Relaxed crystal structures

CaAlIO6 (P312), relaxed in r2SCAN:
{"group": "P312", "cell": {"a": 4.999, "c": 5.063}, "sites": [["Ca", "1a", 0, 0, 0], ["Al", "1d", "1/3", "2/3", 0.5], ["I", "1f", "2/3", "1/3", 0.5], ["O", "6l", 0.3753, 0.004, 0.2928]]}

CaBe4CN2 (P-3m1), relaxed in r2SCAN:
{"group": "P-3m1", "cell": {"a": 3.042, "c": 8.348}, "sites": [["Ca", "1a", 0, 0, 0], ["C", "1b", 0, 0, 0.5], ["N", "2d", "1/3", "2/3", 0.214], ["Be", "2d", "1/3", "2/3", 0.4237], ["Be", "2c", 0, 0, 0.2807]]}

CaBe4SiP2 (R-3m), relaxed in r2SCAN:
{"group": "R-3m", "cell": {"a": 3.737, "c": 28.979}, "sites": [["Ca", "3a", 0, 0, 0], ["Si", "3b", 0, 0, 0.5], ["P", "6c", 0, 0, 0.2684], ["Be", "6c", 0, 0, 0.1926], ["Be", "6c", 0, 0, 0.4195]]}

CaBe5P4 (P2/m), relaxed in r2SCAN:
{"group": "P2/m", "cell": {"a": 6.384, "b": 3.657, "c": 12.703, "beta": 99.43}, "sites": [["Ca", "1a", 0, 0, 0], ["Ca", "1e", 0.5, 0.5, 0], ["P", "2m", 0.383, 0, 0.1543], ["P", "2n", 0.879, 0.5, 0.1487], ["P", "2m", 0.8096, 0, 0.3818], ["P", "2n", 0.295, 0.5, 0.38], ["Be", "2m", 0.7318, 0, 0.1998], ["Be", "2n", 0.2284, 0.5, 0.2037], ["Be", "2m", 0.4603, 0, 0.3315], ["Be", "2n", 0.9472, 0.5, 0.3269], ["Be", "2m", 0.1661, 0, 0.4463]]}

CaBe5P4 (P21/c), relaxed in r2SCAN:
{"group": "P2_1/a", "cell": {"a": 6.354, "b": 7.355, "c": 12.72, "beta": 99.73}, "sites": [["Ca", "4e", 0.7479, 0.8738, 0.0001], ["P", "4e", 0.1354, 0.8781, 0.1489], ["P", "4e", 0.136, 0.3755, 0.1538], ["P", "4e", 0.5399, 0.8695, 0.3793], ["P", "4e", 0.5314, 0.3807, 0.3831], ["Be", "4e", 0.4872, 0.8702, 0.203], ["Be", "4e", 0.4857, 0.3748, 0.2008], ["Be", "4e", 0.182, 0.8776, 0.3254], ["Be", "4e", 0.185, 0.3728, 0.3322], ["Be", "4e", 0.8844, 0.866, 0.4445]]}

CaBe5P4 (R3m), relaxed in r2SCAN:
{"group": "R3m", "cell": {"a": 3.663, "c": 37.963}, "sites": [["Ca", "3a", 0, 0, 0], ["P", "3a", 0, 0, 0.3816], ["P", "3a", 0, 0, 0.7902], ["P", "3a", 0, 0, 0.5364], ["P", "3a", 0, 0, 0.28], ["Be", "3a", 0, 0, 0.7324], ["Be", "3a", 0, 0, 0.4429], ["Be", "3a", 0, 0, 0.8443], ["Be", "3a", 0, 0, 0.224], ["Be", "3a", 0, 0, 0.5966]]}

CaBe5P4 (P63mc), relaxed in r2SCAN:
{"group": "P6_3mc", "cell": {"a": 3.669, "c": 25.199}, "sites": [["Ca", "2b", "1/3", "2/3", 0], ["P", "2a", 0, 0, 0.0719], ["P", "2b", "1/3", "2/3", 0.6854], ["P", "2a", 0, 0, 0.3052], ["P", "2b", "1/3", "2/3", 0.421], ["Be", "2b", "1/3", "2/3", 0.5982], ["Be", "2a", 0, 0, 0.1646], ["Be", "2b", "1/3", "2/3", 0.7668], ["Be", "2b", "1/3", "2/3", 0.3367], ["Be", "2a", 0, 0, 0.3956]]}
